Relaxed point defects in SrCaS2 (R-3m)

Each is one defect in a periodic cell, named by the atoms that it adds and removes. Nearby atoms may have rearranged, and its site needn't be the most stable one. Unless it was free, the lattice is the bulk crystal's, which may come from another functional.

One S vacancy (Ca12S23Sr12, charge +2), loosely relaxed in r2SCAN:
47
Lattice="-8.2991 2.3958 -6.7839 -2.0748 -8.3851 -6.7839 -10.3739 1.1979 6.7839" pbc="T T T"
Sr -10.374 -5.987 -13.564
Ca -10.374 -3.379 -10.314
S -6.297 -5.997 -8.556
S -12.411 -2.438 -8.569
S -8.342 -2.45 -8.559
Sr -16.617 -4.776 -6.814
Sr -10.368 -1.202 -6.791
Sr -12.575 -4.709 -6.664
Sr -8.171 -4.714 -6.643
S -8.318 -7.177 -5.037
S -14.569 -3.587 -4.98
S -10.377 -3.611 -5.037
S -6.18 -3.565 -4.969
S -12.507 -0.032 -5.043
S -4.11 -7.203 -4.938
S -18.717 -3.616 -4.936
S -8.295 0.046 -4.939
Ca -10.558 1.094 -3.543
Ca -6.039 1.094 -3.53
Ca -14.509 -5.998 -3.379
Ca -10.375 -5.987 -3.397
Ca -6.203 -5.993 -3.382
Ca -16.622 -2.41 -3.372
Ca -12.472 -2.404 -3.38
Ca -8.294 -2.37 -3.383
Ca -4.124 -2.378 -3.389
Ca -14.543 1.184 -3.38
S -12.454 -4.787 -1.791
S -8.299 -4.788 -1.807
S -14.53 -1.199 -1.788
S -2.074 -1.195 -1.783
S -10.334 -1.142 -1.803
S -6.244 -1.139 -1.785
S -16.599 2.392 -1.792
S -12.383 2.406 -1.804
Sr -14.516 -3.59 -0.023
Sr -10.372 -3.614 -0.03
Sr -6.247 -3.603 -0.031
Sr -16.594 0.008 -0.023
Sr -12.429 0.013 -0.045
Sr -4.152 0.01 -0.007
Sr -8.294 -0.149 0.122
S -12.434 -2.341 1.738
S -14.469 1.186 1.737
S -10.343 1.22 1.732
S -8.318 -2.437 1.806
Ca -10.376 -1.176 3.404

One S vacancy (Ca12S23Sr12, charge +1, atomic moments summing to 0.2 μB), loosely relaxed in r2SCAN:
47
Lattice="-8.2991 2.3958 -6.7839 -2.0748 -8.3851 -6.7839 -10.3739 1.1979 6.7839" pbc="T T T"
Ca -10.375 -3.486 -10.237
S -6.256 -5.991 -8.567
S -12.432 -2.411 -8.57
S -8.319 -2.419 -8.569
Sr -2.076 -8.384 -6.781
Sr -16.603 -4.781 -6.802
Sr -10.368 -1.194 -6.788
Sr -12.481 -4.768 -6.749
Sr -8.265 -4.769 -6.737
S -8.304 -7.184 -5.015
S -4.128 -7.193 -4.965
S -18.694 -3.603 -4.965
S -14.528 -3.599 -5.006
S -10.375 -3.596 -5.015
S -6.22 -3.589 -5.001
S -12.468 -0.009 -5.011
S -8.295 0.025 -4.966
Ca -10.465 1.146 -3.465
Ca -6.133 1.147 -3.452
Ca -14.513 -5.993 -3.389
Ca -10.375 -5.987 -3.396
Ca -6.217 -5.99 -3.388
Ca -16.601 -2.395 -3.392
Ca -12.461 -2.405 -3.387
Ca -8.298 -2.385 -3.389
Ca -4.144 -2.39 -3.396
Ca -14.539 1.194 -3.387
S -12.451 -4.79 -1.785
S -8.3 -4.788 -1.795
S -14.525 -1.197 -1.788
S -10.358 -1.169 -1.797
S -6.231 -1.171 -1.786
S -2.076 -1.196 -1.788
S -16.6 2.397 -1.786
S -12.419 2.398 -1.797
Sr -14.523 -3.591 -0.014
Sr -10.37 -3.599 -0.018
Sr -6.234 -3.597 -0.014
Sr -16.598 0.003 -0.015
Sr -12.444 0.005 -0.016
Sr -8.297 -0.036 0.036
Sr -4.146 0.006 -0.004
S -12.443 -2.383 1.768
S -8.308 -2.394 1.779
S -14.512 1.201 1.768
S -10.363 1.207 1.762
Ca -10.373 -1.183 3.395

One Sr vacancy (Ca12S24Sr11, charge -2), relaxed in r2SCAN:
47
Lattice="-8.2991 2.3958 -6.7839 -2.0748 -8.3851 -6.7839 -10.3739 1.1979 6.7839" pbc="T T T"
Ca -10.369 -3.638 -10.23
S -10.37 -5.988 -8.555
S -6.209 -5.997 -8.569
S -12.433 -2.388 -8.551
S -8.296 -2.382 -8.568
Sr -16.696 -4.794 -6.784
Sr -12.452 -4.777 -6.789
Sr -8.281 -4.783 -6.792
Sr -10.312 -1.11 -6.794
S -8.289 -7.179 -5.029
S -14.528 -3.596 -5.028
S -10.36 -3.592 -5.028
S -6.212 -3.589 -5.022
S -12.438 0.004 -5.009
S -4.209 -7.15 -4.921
S -18.6 -3.555 -4.918
S -8.295 -0.073 -4.921
Ca -10.406 -6.012 -3.353
Ca -6.214 -5.995 -3.394
Ca -16.589 -2.393 -3.395
Ca -12.44 -2.401 -3.401
Ca -8.296 -2.388 -3.394
Ca -4.148 -2.399 -3.402
Ca -14.522 1.206 -3.401
Ca -10.33 1.221 -3.439
Ca -6.259 1.221 -3.445
Ca -14.477 -6.011 -3.348
S -12.441 -4.715 -1.873
S -2.139 -1.236 -1.877
S -16.527 2.359 -1.872
S -8.299 -4.793 -1.788
S -14.526 -1.2 -1.775
S -10.376 -1.2 -1.765
S -6.207 -1.192 -1.768
S -12.449 2.391 -1.765
Sr -14.471 -3.676 -0.006
Sr -10.422 -3.683 0
Sr -6.22 -3.592 -0.006
Sr -12.457 -0.006 -0.004
Sr -8.284 -0.013 -0.006
Sr -4.042 0.007 -0.01
Sr -16.641 0.083 -0.004
S -12.439 -2.407 1.772
S -8.304 -2.401 1.757
S -14.527 1.208 1.774
S -10.368 1.198 1.76
Ca -10.368 -1.153 3.437

One interstitial Sr atom (Ca12S24Sr13, charge +2), relaxed in r2SCAN:
49
Lattice="-8.2991 2.3958 -6.7839 -2.0748 -8.3851 -6.7839 -10.3739 1.1979 6.7839" pbc="T T T"
Ca -10.378 -3.651 -10.171
S -10.397 -6.002 -8.578
S -12.463 -2.436 -8.556
S -6.266 -5.96 -8.542
S -8.294 -2.448 -8.541
Sr -12.446 -4.784 -6.813
Sr -8.357 -4.826 -6.776
Sr -4.183 -4.79 -6.765
Sr -16.577 -4.742 -6.805
Sr -14.516 -1.194 -6.77
Sr -6.238 -1.229 -6.761
Sr -20.697 -4.762 -6.741
Sr -10.37 -1.235 -6.746
S -8.324 -7.193 -5.002
S -4.148 -7.17 -5.014
S -18.65 -3.583 -4.996
S -10.391 -3.611 -5.003
S -6.294 -3.634 -5.021
S -14.516 -3.546 -5.021
S -12.439 0.005 -5.003
S -8.283 -0.006 -5.014
Ca -12.414 -2.384 -3.454
Ca -14.494 1.223 -3.454
Ca -10.331 1.223 -3.471
Ca -10.318 -5.957 -3.368
Ca -6.252 -6.026 -3.419
Ca -16.63 -2.417 -3.407
Ca -8.348 -2.401 -3.42
Ca -6.277 1.225 -3.384
Ca -4.552 -2.621 -3.252
Ca -14.513 -5.536 -3.226
S -14.577 -1.228 -1.851
S -8.269 -4.775 -1.798
S -12.411 -4.734 -1.753
S -10.341 -1.206 -1.844
S -6.272 -1.188 -1.769
S -12.439 2.43 -1.845
S -16.527 2.398 -1.75
S -2.063 -1.189 -1.583
Sr -12.467 -0.008 -0.474
Sr -10.32 -3.602 -0.023
Sr -8.295 0.001 -0.026
Sr -4.181 0.022 0.039
S -12.44 -2.529 1.739
S -14.627 1.263 1.746
S -8.254 -2.413 1.763
S -10.254 1.274 1.761
Sr -12.435 -0.003 2.568
Ca -9.969 -1.421 3.564

One interstitial Ca atom (Ca13S24Sr12, charge +2), loosely relaxed in r2SCAN:
49
Lattice="-8.2991 2.3958 -6.7839 -2.0748 -8.3851 -6.7839 -10.3739 1.1979 6.7839" pbc="T T T"
Ca -10.377 -3.641 -10.166
S -10.396 -6.002 -8.575
S -12.464 -2.441 -8.554
S -6.26 -5.958 -8.542
S -8.289 -2.442 -8.541
Sr -20.707 -4.768 -6.758
Sr -16.574 -4.753 -6.799
Sr -12.453 -4.795 -6.805
Sr -8.35 -4.821 -6.777
Sr -4.175 -4.776 -6.762
Sr -14.519 -1.196 -6.773
Sr -10.369 -1.23 -6.76
Sr -6.222 -1.229 -6.76
S -8.331 -7.195 -5.007
S -4.141 -7.166 -5.022
S -18.658 -3.586 -4.999
S -10.396 -3.618 -5.008
S -6.287 -3.63 -5.015
S -14.516 -3.55 -5.019
S -12.433 0.009 -5.016
S -8.276 -0.004 -5.023
Ca -12.416 -2.381 -3.453
Ca -14.494 1.219 -3.452
Ca -10.331 1.223 -3.469
Ca -10.33 -5.964 -3.366
Ca -6.254 -6.024 -3.418
Ca -16.624 -2.412 -3.404
Ca -8.346 -2.404 -3.418
Ca -6.267 1.22 -3.382
Ca -4.518 -2.605 -3.256
Ca -14.514 -5.573 -3.237
S -8.28 -4.78 -1.793
S -14.566 -1.223 -1.849
S -10.342 -1.205 -1.845
S -6.274 -1.187 -1.769
S -12.439 2.428 -1.845
S -12.414 -4.733 -1.749
S -2.067 -1.194 -1.686
S -16.53 2.395 -1.748
Sr -12.458 -0.004 -0.44
Sr -10.327 -3.593 -0.015
Sr -8.306 -0.001 -0.02
Sr -4.175 0.021 0.024
S -12.44 -2.434 1.773
S -8.255 -2.412 1.765
S -14.551 1.22 1.776
S -10.339 1.22 1.789
Ca -12.444 -0.001 2.564
Ca -10.004 -1.402 3.547

S in place of one Sr atom (Ca12S25Sr11, charge +2), loosely relaxed in r2SCAN:
48
Lattice="-8.2991 2.3958 -6.7839 -2.0748 -8.3851 -6.7839 -10.3739 1.1979 6.7839" pbc="T T T"
Ca -10.398 -3.662 -10.236
S -10.398 -6.027 -8.602
S -6.199 -6.008 -8.564
S -12.466 -2.38 -8.592
S -8.296 -2.383 -8.569
S -8.306 1.915 -6.989
Sr -4.109 -4.886 -6.793
Sr -12.473 -4.816 -6.809
Sr -8.327 -4.84 -6.819
Sr -10.414 -1.299 -6.838
Sr -16.611 -4.784 -6.671
S -8.311 0.463 -5.453
S -12.4 -0.015 -5.069
S -4.224 -7.191 -4.973
S -18.652 -3.595 -4.965
S -14.507 -3.577 -5.019
S -10.352 -3.577 -5.027
S -6.317 -3.613 -5.032
S -8.373 -7.239 -4.938
Ca -4.33 -2.513 -3.511
Ca -14.388 1.076 -3.504
Ca -6.266 -6.042 -3.39
Ca -14.461 -5.886 -3.41
Ca -10.453 -5.912 -3.406
Ca -16.597 -2.402 -3.395
Ca -12.436 -2.4 -3.398
Ca -10.443 1.291 -3.396
Ca -6.152 1.285 -3.383
Ca -8.331 -2.599 -3.275
S -10.336 -1.19 -1.862
S -6.226 -1.2 -1.857
S -12.449 -4.753 -1.838
S -14.528 -1.179 -1.789
S -12.545 2.372 -1.768
S -8.336 -4.871 -1.747
S -1.644 -1.013 -1.453
S -17.046 2.574 -1.437
Sr -10.432 -3.666 0.01
Sr -6.243 -3.607 -0.02
Sr -16.553 -0.098 -0.017
Sr -12.438 -0.022 -0.002
Sr -8.318 -0.021 -0.024
Sr -4.171 0.051 0.047
S -12.487 -2.38 1.825
S -8.29 -2.38 1.81
S -14.515 1.142 1.838
S -10.381 1.17 1.81
Ca -10.383 -1.291 3.296

S in place of one Sr atom (Ca12S25Sr11, charge -2), loosely relaxed in r2SCAN:
48
Lattice="-8.2991 2.3958 -6.7839 -2.0748 -8.3851 -6.7839 -10.3739 1.1979 6.7839" pbc="T T T"
Ca -10.375 -3.678 -10.217
S -10.375 -6.029 -8.518
S -6.208 -6 -8.546
S -12.442 -2.434 -8.517
S -8.286 -2.415 -8.54
Sr -8.295 -4.813 -6.788
Sr -14.535 -1.228 -6.783
Sr -10.311 -1.154 -6.786
Sr -6.282 -1.114 -6.759
Sr -16.691 -4.836 -6.734
Sr -12.461 -4.818 -6.748
Sr -4.216 -4.799 -6.684
S -8.232 -7.248 -5.062
S -14.521 -3.614 -4.993
S -10.371 -3.622 -5.008
S -6.277 -3.601 -4.965
S -12.437 0.022 -5.028
S -8.307 -0.101 -4.889
S -4.262 -7.184 -4.793
S -18.553 -3.604 -4.833
Ca -10.234 -6.157 -3.458
Ca -12.455 -2.259 -3.463
Ca -16.577 -2.417 -3.365
Ca -8.331 -2.419 -3.354
Ca -4.175 -2.446 -3.375
Ca -14.514 1.163 -3.39
Ca -10.333 1.193 -3.394
Ca -6.253 1.185 -3.401
Ca -14.455 -6.073 -3.262
Ca -6.234 -6.022 -3.329
S -12.193 -4.689 -2.266
S -2.158 -1.356 -1.9
S -16.504 2.318 -1.874
S -8.31 -4.845 -1.753
S -14.511 -1.227 -1.751
S -10.405 -1.24 -1.737
S -6.205 -1.225 -1.744
S -12.462 2.351 -1.727
S -12.871 -5.713 -0.561
Sr -10.51 -3.801 0.023
Sr -8.288 -0.078 -0.002
Sr -12.455 -0.03 0.043
Sr -3.952 0.006 -0.027
S -8.316 -2.455 1.763
S -12.455 -2.432 1.794
S -10.349 1.135 1.776
S -14.529 1.167 1.816
Ca -10.363 -1.212 3.435

S in place of one Sr atom (Ca12S25Sr11, charge -4), relaxed in r2SCAN:
48
Lattice="-8.2991 2.3958 -6.7839 -2.0748 -8.3851 -6.7839 -10.3739 1.1979 6.7839" pbc="T T T"
Ca -10.384 -3.904 -10.561
S -10.368 -6.044 -8.574
S -8.248 -2.388 -8.562
S -6.143 -6.045 -8.506
S -12.484 -2.389 -8.545
Sr -10.303 -1.135 -6.857
Sr -3.952 -5.113 -6.755
Sr -12.448 -4.781 -6.825
Sr -8.254 -4.804 -6.843
Sr -6.256 -1.146 -6.783
Sr -16.75 -4.817 -6.747
S -8.37 -7.185 -5.05
S -14.509 -3.578 -5.107
S -10.314 -3.579 -5.125
S -12.452 0.018 -5.07
S -6.232 -3.614 -5.014
S -8.303 -0.119 -4.915
S -4.645 -7.232 -4.639
S -18.2 -3.622 -4.622
Ca -12.417 -2.29 -3.522
Ca -14.475 -6.01 -3.381
Ca -10.448 -6.024 -3.395
Ca -4.152 -2.462 -3.415
Ca -8.329 -2.415 -3.408
Ca -14.516 1.211 -3.402
Ca -10.37 1.183 -3.419
Ca -6.222 1.173 -3.425
Ca -6.393 -5.936 -3.286
Ca -16.41 -2.341 -3.284
S -12.449 -4.56 -2.301
S -2.155 -1.273 -1.918
S -16.527 2.32 -1.9
S -8.399 -4.79 -1.754
S -10.389 -1.224 -1.776
S -6.223 -1.225 -1.769
S -14.445 -1.183 -1.738
S -12.516 2.355 -1.672
Sr -10.588 -3.912 0.035
Sr -6.26 -3.606 -0.017
Sr -12.446 -0.052 0.025
Sr -8.311 -0.063 -0.016
Sr -4.014 -0.006 -0.011
S -12.459 -5.967 0.457
S -10.374 1.166 1.726
S -12.437 -2.377 1.813
S -8.294 -2.417 1.764
S -14.533 1.155 1.78
Ca -10.368 -1.204 3.421

S in place of one Sr atom (Ca12S25Sr11, charge -1, atomic moments summing to 0.6 μB), loosely relaxed in r2SCAN:
48
Lattice="-8.2991 2.3958 -6.7839 -2.0748 -8.3851 -6.7839 -10.3739 1.1979 6.7839" pbc="T T T"
Ca -10.373 -3.633 -10.203
S -6.187 -6.02 -8.556
S -8.3 -2.419 -8.563
S -10.369 -6.018 -8.547
S -12.445 -2.424 -8.539
Sr -16.697 -4.827 -6.782
Sr -12.453 -4.816 -6.778
Sr -8.291 -4.81 -6.794
Sr -14.528 -1.236 -6.781
Sr -10.315 -1.14 -6.793
Sr -6.296 -1.136 -6.787
Sr -4.15 -4.826 -6.712
S -8.26 -7.226 -5.05
S -14.505 -3.639 -4.976
S -10.392 -3.638 -4.982
S -6.241 -3.616 -4.998
S -12.438 -0.012 -5.013
S -4.24 -7.191 -4.866
S -18.572 -3.597 -4.859
S -8.31 -0.104 -4.909
Ca -14.6 -6.121 -3.433
Ca -10.293 -6.131 -3.448
Ca -6.246 -6.005 -3.356
Ca -16.555 -2.41 -3.355
Ca -8.317 -2.421 -3.379
Ca -4.167 -2.435 -3.383
Ca -12.44 -2.31 -3.437
Ca -14.509 1.174 -3.394
Ca -10.328 1.172 -3.409
Ca -6.277 1.158 -3.416
S -12.425 -4.848 -2.032
S -2.149 -1.267 -1.881
S -16.515 2.331 -1.881
S -8.337 -4.827 -1.766
S -10.403 -1.251 -1.752
S -14.505 -1.239 -1.759
S -6.219 -1.233 -1.754
S -12.451 2.371 -1.761
S -12.498 -5.792 -0.185
Sr -8.293 -0.052 -0.007
Sr -12.456 -0.022 0.006
Sr -4.039 -0.028 -0.025
Sr -10.403 -3.655 0.077
S -12.449 -2.393 1.798
S -8.292 -2.436 1.779
S -14.564 1.161 1.76
S -10.37 1.158 1.76
Ca -10.372 -1.173 3.447

S in place of one Sr atom (Ca12S25Sr11, charge -3, atomic moments summing to 0.6 μB), relaxed in r2SCAN:
48
Lattice="-8.2991 2.3958 -6.7839 -2.0748 -8.3851 -6.7839 -10.3739 1.1979 6.7839" pbc="T T T"
Ca -10.381 -3.797 -10.456
S -10.349 -6.036 -8.576
S -6.17 -6.027 -8.552
S -12.458 -2.401 -8.557
S -8.269 -2.408 -8.59
Sr -16.672 -4.834 -6.765
Sr -12.433 -4.794 -6.823
Sr -8.262 -4.805 -6.837
Sr -10.298 -1.14 -6.847
S -2.547 -7.206 -6.318
S -8.304 -7.195 -5.056
S -14.493 -3.6 -5.069
S -10.315 -3.589 -5.104
S -12.429 0.011 -5.051
S -6.229 -3.611 -5.017
S -8.298 -0.115 -4.91
S -18.337 -3.622 -4.777
S -4.525 -7.234 -4.603
Ca -12.411 -2.336 -3.496
Ca -14.445 -6.024 -3.353
Ca -10.397 -6.03 -3.421
Ca -8.31 -2.414 -3.394
Ca -4.149 -2.44 -3.407
Ca -10.345 1.135 -3.382
Ca -14.516 1.203 -3.412
Ca -6.221 1.168 -3.434
Ca -6.365 -5.935 -3.292
Ca -16.481 -2.375 -3.348
S -12.382 -4.619 -2.178
S -2.133 -1.289 -1.928
S -16.518 2.349 -1.885
S -10.38 -1.257 -1.75
S -14.475 -1.192 -1.767
S -6.19 -1.218 -1.758
S -8.376 -4.793 -1.743
S -12.483 2.349 -1.71
Sr -10.604 -3.897 0.036
Sr -14.449 -3.718 -0.005
Sr -6.234 -3.606 -0.007
Sr -8.282 -0.063 -0.014
Sr -12.443 -0.042 0.014
Sr -3.93 0.014 -0.015
Sr -16.641 0.067 -0.011
S -10.357 1.164 1.729
S -12.442 -2.383 1.795
S -8.305 -2.431 1.75
S -14.52 1.162 1.775
Ca -10.355 -1.196 3.414

S in place of one Ca atom (Ca11S25Sr12, charge +2), relaxed in r2SCAN:
48
Lattice="-8.2991 2.3958 -6.7839 -2.0748 -8.3851 -6.7839 -10.3739 1.1979 6.7839" pbc="T T T"
Ca -10.385 -3.607 -10.197
S -10.389 -6.005 -8.562
S -12.418 -2.379 -8.584
S -8.276 -2.37 -8.573
S -6.288 -5.999 -8.532
Sr -2.132 -8.314 -6.763
Sr -4.182 -4.81 -6.783
Sr -16.548 -4.731 -6.769
Sr -12.417 -4.726 -6.804
Sr -8.361 -4.734 -6.798
Sr -10.364 -1.188 -6.781
Sr -6.238 -1.293 -6.687
S -4.245 -7.188 -4.992
S -18.686 -3.604 -5.02
S -14.512 -3.608 -4.992
S -10.383 -3.568 -5.045
S -6.249 -3.63 -4.991
S -12.461 0.033 -5.023
S -8.277 0.022 -5.042
S -8.689 -7.093 -4.747
S -10.378 -6.543 -3.557
Ca -12.42 -2.477 -3.413
Ca -8.341 -2.46 -3.409
Ca -16.623 -2.408 -3.411
Ca -4.139 -2.4 -3.415
Ca -14.465 1.057 -3.418
Ca -10.382 1.2 -3.406
Ca -6.236 1.203 -3.416
Ca -14.569 -5.91 -3.322
Ca -6.2 -5.931 -3.293
S -12.528 -4.801 -1.768
S -8.261 -4.806 -1.775
S -14.578 -1.187 -1.785
S -10.404 -1.196 -1.798
S -6.208 -1.196 -1.803
S -2.034 -1.193 -1.842
S -12.464 2.374 -1.775
Sr -10.387 -3.652 -0.083
Sr -12.524 -0.058 -0.094
Sr -8.307 -0.09 -0.141
Sr -4.083 -0.062 -0.104
Sr -6.222 -3.602 -0.013
S -12.446 -2.382 1.743
S -14.484 1.208 1.734
S -8.306 -2.376 1.775
S -9.996 1.294 2.028
Ca -10.44 -1.341 3.348
S -8.313 0.3 4.69

S in place of one Ca atom (Ca11S25Sr12, charge -2), relaxed in r2SCAN:
48
Lattice="-8.2991 2.3958 -6.7839 -2.0748 -8.3851 -6.7839 -10.3739 1.1979 6.7839" pbc="T T T"
Ca -10.362 -3.591 -10.163
S -10.365 -5.993 -8.585
S -8.303 -2.421 -8.558
S -6.291 -5.95 -8.537
S -12.402 -2.402 -8.537
Sr -16.605 -4.773 -6.847
Sr -14.471 -1.19 -6.75
Sr -10.348 -1.121 -6.798
Sr -4.189 -4.788 -6.741
Sr -6.25 -1.239 -6.737
Sr -12.339 -4.842 -6.63
Sr -8.398 -4.835 -6.638
S -8.013 -7.242 -5.048
S -4.086 -7.189 -4.987
S -18.65 -3.583 -5.004
S -14.52 -3.592 -4.983
S -10.331 -3.317 -5.043
S -12.434 0.025 -4.964
S -8.278 0.046 -4.976
S -6.225 -3.6 -4.944
S -10.967 -6.683 -4.67
Ca -16.622 -2.386 -3.391
Ca -12.411 -2.439 -3.391
Ca -8.314 -2.426 -3.358
Ca -4.116 -2.396 -3.383
Ca -10.359 1.218 -3.39
Ca -6.221 1.205 -3.392
Ca -14.561 1.292 -3.398
Ca -6.222 -5.992 -3.335
Ca -14.594 -5.889 -3.303
S -14.582 -1.223 -1.826
S -10.371 -1.175 -1.763
S -6.17 -1.188 -1.786
S -2.035 -1.17 -1.803
S -12.58 -4.714 -1.706
S -8.172 -4.723 -1.694
S -16.576 2.244 -1.657
S -12.41 2.391 -1.748
Sr -12.378 -7.149 -0.069
Sr -10.373 -3.632 -0.08
Sr -12.58 -0.079 -0.124
Sr -8.237 -0.01 0.002
Sr -4.071 -0.01 -0.011
S -12.442 -2.405 1.791
S -8.308 -2.393 1.776
S -10.857 1.074 1.767
S -14.526 1.196 1.797
Ca -10.299 -1.178 3.418

S in place of one Ca atom (Ca11S25Sr12, charge -4), loosely relaxed in r2SCAN:
48
Lattice="-8.2991 2.3958 -6.7839 -2.0748 -8.3851 -6.7839 -10.3739 1.1979 6.7839" pbc="T T T"
Ca -10.343 -3.54 -10.173
S -10.38 -5.951 -8.553
S -6.246 -5.96 -8.635
S -8.3 -2.405 -8.56
S -12.4 -2.349 -8.553
Sr -16.583 -4.774 -6.779
Sr -4.215 -4.823 -6.758
Sr -10.323 -1.139 -6.794
Sr -12.425 -4.772 -6.718
Sr -8.339 -4.798 -6.705
Sr -6.272 -1.357 -6.641
S -7.706 -7.116 -5.299
S -10.37 -3.417 -5.057
S -4.023 -7.201 -4.968
S -18.664 -3.566 -4.978
S -14.512 -3.529 -4.994
S -12.415 0.04 -4.99
S -6.222 -3.617 -4.881
S -8.334 0.012 -4.912
Ca -6.229 -5.983 -3.366
Ca -14.498 -5.946 -3.436
Ca -16.629 -2.361 -3.404
Ca -12.433 -2.414 -3.387
Ca -4.106 -2.379 -3.389
Ca -10.392 1.221 -3.367
Ca -6.241 1.197 -3.374
Ca -14.741 1.582 -3.434
Ca -8.352 -2.433 -3.318
S -1.951 -1.187 -1.854
S -14.638 -1.251 -1.831
S -10.396 -1.172 -1.758
S -6.209 -1.166 -1.765
S -12.473 2.448 -1.829
S -12.577 -4.701 -1.705
S -8.169 -4.713 -1.672
S -16.546 2.133 -1.225
Sr -12.659 -0.054 -0.153
Sr -10.384 -3.609 -0.066
Sr -3.971 -0.057 -0.131
Sr -12.364 -7.146 -0.039
Sr -6.193 -3.522 0.044
Sr -8.306 0.162 0.222
S -10.95 1.258 1.445
S -8.327 -2.471 1.734
S -12.475 -2.393 1.758
S -14.597 1.171 1.87
S -8.293 1.035 2.856
Ca -10.123 -0.838 3.327

S in place of one Ca atom (Ca11S25Sr12, charge -1, atomic moments summing to 0.6 μB), loosely relaxed in r2SCAN:
48
Lattice="-8.2991 2.3958 -6.7839 -2.0748 -8.3851 -6.7839 -10.3739 1.1979 6.7839" pbc="T T T"
Ca -10.367 -3.597 -10.185
S -10.372 -5.993 -8.599
S -12.412 -2.391 -8.558
S -6.284 -5.968 -8.534
S -8.307 -2.456 -8.537
Sr -16.632 -4.776 -6.858
Sr -12.394 -4.774 -6.763
Sr -14.494 -1.185 -6.754
Sr -10.362 -1.141 -6.786
Sr -8.373 -4.83 -6.689
Sr -4.181 -4.791 -6.737
Sr -6.237 -1.23 -6.736
S -8.125 -7.267 -5.024
S -4.128 -7.192 -4.983
S -18.66 -3.588 -5.004
S -14.519 -3.612 -4.996
S -6.236 -3.604 -4.957
S -10.36 -3.4 -5.03
S -12.44 0.005 -4.966
S -8.29 0.017 -4.981
S -10.828 -6.345 -4.672
Ca -16.611 -2.403 -3.393
Ca -12.443 -2.443 -3.367
Ca -4.13 -2.392 -3.384
Ca -14.558 1.223 -3.363
Ca -10.367 1.201 -3.396
Ca -6.221 1.203 -3.405
Ca -6.243 -5.975 -3.339
Ca -14.586 -5.901 -3.296
Ca -8.301 -2.432 -3.346
S -14.556 -1.219 -1.796
S -10.368 -1.179 -1.758
S -6.192 -1.176 -1.783
S -2.058 -1.188 -1.796
S -12.421 2.391 -1.752
S -12.578 -4.729 -1.714
S -8.185 -4.731 -1.704
S -16.605 2.246 -1.708
Sr -12.392 -7.159 -0.068
Sr -10.374 -3.638 -0.078
Sr -12.528 -0.05 -0.084
Sr -8.252 0.009 -0.012
Sr -4.096 -0.022 -0.002
S -12.427 -2.376 1.794
S -8.313 -2.381 1.788
S -10.589 1.091 1.841
S -14.49 1.199 1.795
Ca -10.331 -1.289 3.485

S in place of one Ca atom (Ca11S25Sr12, charge -3, atomic moments summing to 0.7 μB), relaxed in r2SCAN:
48
Lattice="-8.2991 2.3958 -6.7839 -2.0748 -8.3851 -6.7839 -10.3739 1.1979 6.7839" pbc="T T T"
Ca -10.335 -3.551 -10.152
S -10.378 -5.976 -8.556
S -6.278 -5.965 -8.562
S -12.386 -2.382 -8.522
S -8.299 -2.424 -8.535
Sr -16.589 -4.768 -6.798
Sr -10.328 -1.137 -6.789
Sr -4.2 -4.794 -6.749
Sr -6.272 -1.29 -6.696
Sr -14.47 -1.163 -6.736
Sr -12.353 -4.85 -6.608
Sr -8.391 -4.851 -6.613
S -7.76 -7.204 -5.123
S -4.036 -7.184 -4.969
S -18.653 -3.57 -4.986
S -14.525 -3.56 -4.98
S -10.365 -3.365 -5.025
S -12.434 0.039 -4.97
S -6.22 -3.601 -4.908
S -8.31 0.037 -4.941
S -10.449 -6.994 -4.353
Ca -14.561 -5.931 -3.378
Ca -16.639 -2.368 -3.374
Ca -12.444 -2.416 -3.379
Ca -4.096 -2.387 -3.385
Ca -10.392 1.229 -3.378
Ca -6.236 1.209 -3.377
Ca -14.701 1.509 -3.45
Ca -6.167 -5.968 -3.312
Ca -8.332 -2.435 -3.34
S -14.625 -1.223 -1.831
S -10.397 -1.179 -1.769
S -6.182 -1.178 -1.774
S -1.972 -1.178 -1.828
S -12.441 2.429 -1.77
S -12.583 -4.713 -1.707
S -8.164 -4.718 -1.675
S -16.562 2.209 -1.466
Sr -10.386 -3.622 -0.068
Sr -12.634 -0.058 -0.132
Sr -3.994 -0.046 -0.077
Sr -12.373 -7.136 -0.034
Sr -8.297 0.029 0.026
S -10.938 1.159 1.606
S -12.452 -2.397 1.778
S -8.31 -2.426 1.759
S -14.608 1.19 1.832
Ca -10.152 -0.87 3.311

Sr in place of one S atom (Ca12S23Sr13, charge +2), loosely relaxed in r2SCAN:
48
Lattice="-8.2991 2.3958 -6.7839 -2.0748 -8.3851 -6.7839 -10.3739 1.1979 6.7839" pbc="T T T"
Ca -10.309 -2.99 -10.191
Sr -10.439 -5.987 -9.916
S -12.433 -2.39 -8.555
S -6.169 -5.995 -8.511
S -8.273 -2.336 -8.507
Sr -16.607 -4.788 -6.783
Sr -12.448 -4.768 -6.695
Sr -8.287 -4.787 -6.688
Sr -10.377 -1.202 -6.742
S -12.63 -0.107 -5.086
S -8.27 -7.205 -4.955
S -14.57 -3.623 -4.98
S -10.371 -3.56 -4.956
S -6.204 -3.574 -4.97
S -4.096 -7.221 -4.88
S -8.304 0.083 -4.853
S -18.757 -3.631 -4.835
Ca -14.437 -5.997 -3.366
Ca -10.356 -5.978 -3.392
Ca -6.232 -5.98 -3.365
Ca -12.511 -2.486 -3.37
Ca -8.299 -2.411 -3.356
Ca -4.146 -2.395 -3.368
Ca -10.911 0.865 -3.448
Ca -5.708 0.949 -3.398
Ca -14.627 1.187 -3.371
Ca -16.583 -2.385 -3.334
S -8.329 -4.813 -1.773
S -14.513 -1.191 -1.765
S -10.37 -1.236 -1.788
S -6.206 -1.206 -1.771
S -2.087 -1.209 -1.756
S -12.462 2.423 -1.8
S -12.441 -4.799 -1.74
S -16.599 2.409 -1.743
Sr -12.373 0.053 -0.054
Sr -14.511 -3.565 0.018
Sr -10.368 -3.605 0
Sr -6.309 -3.642 -0.033
Sr -16.563 0.005 0.018
Sr -4.156 -0.002 0.036
Sr -8.277 -0.013 0.076
S -12.421 -2.229 1.703
S -14.378 1.146 1.716
S -8.346 -2.419 1.805
S -10.341 1.217 1.815
Ca -10.331 -1.107 3.414
Sr -10.383 1.193 6.734
